Relaxed structures from a DFT study of the recoil ejection of Cl from the surface of initially bare Ru(0001), then modified (added Cl: 1.3 per nm²)

They can include metastable forms, forms that only their symmetry keeps from distorting, and reference structures, such as a clean host or a free molecule. Many lattices were held, and may come from another functional. Learned potentials proposed many of the starting structures, and made any amorphous part.

A slab (1 Cl and 60 Ru atoms), relaxed in r2SCAN with the first 24 atoms held:
61
Lattice="9.3427 0 0 -4.6713 8.091 0 0 0 24.4" pbc="T T F"
Ru 3.114 0 2
Ru 7.786 0 2
Ru 0.779 1.349 2
Ru 5.45 1.349 2
Ru -1.557 2.697 2
Ru 3.114 2.697 2
Ru 0.779 4.045 2
Ru 5.45 4.045 2
Ru -1.557 5.394 2
Ru 3.114 5.394 2
Ru -3.893 6.742 2
Ru 0.779 6.742 2
Ru 1.557 0 4.126
Ru 6.229 0 4.126
Ru -0.779 1.349 4.126
Ru 3.893 1.349 4.126
Ru 1.557 2.697 4.126
Ru 6.229 2.697 4.126
Ru -0.779 4.045 4.126
Ru 3.893 4.045 4.126
Ru -3.114 5.394 4.126
Ru 1.557 5.394 4.126
Ru -0.779 6.742 4.126
Ru 3.893 6.742 4.126
Ru 0.777 1.345 6.255
Ru 5.447 1.341 6.253
Ru 3.108 2.693 6.252
Ru 7.783 2.692 6.26
Ru 0.777 4.04 6.27
Ru 5.448 4.042 6.255
Ru -1.561 5.39 6.27
Ru 3.108 5.388 6.262
Ru 0.777 6.74 6.271
Ru 5.449 6.735 6.252
Ru -1.56 8.083 6.262
Ru 3.109 8.085 6.253
Ru 1.555 0.003 8.407
Ru 6.234 0.01 8.415
Ru 8.563 1.349 8.407
Ru 3.894 1.359 8.408
Ru 1.563 2.691 8.412
Ru 6.229 2.696 8.407
Ru -0.782 4.04 8.401
Ru 3.896 4.045 8.406
Ru 1.569 5.396 8.408
Ru 6.22 5.396 8.413
Ru 3.901 6.749 8.408
Ru -0.782 6.754 8.409
Ru 3.092 0.031 10.454
Ru 7.809 0.013 10.467
Ru 0.764 1.311 10.464
Ru 5.449 1.375 10.467
Ru 3.135 2.693 10.464
Ru 7.759 2.651 10.455
Ru 0.782 4.046 10.473
Ru 5.425 4.014 10.464
Ru -1.559 5.397 10.473
Ru 3.152 5.39 10.454
Ru 0.777 6.739 10.473
Ru 5.436 6.759 10.464
Cl -0.004 5.386 12.42
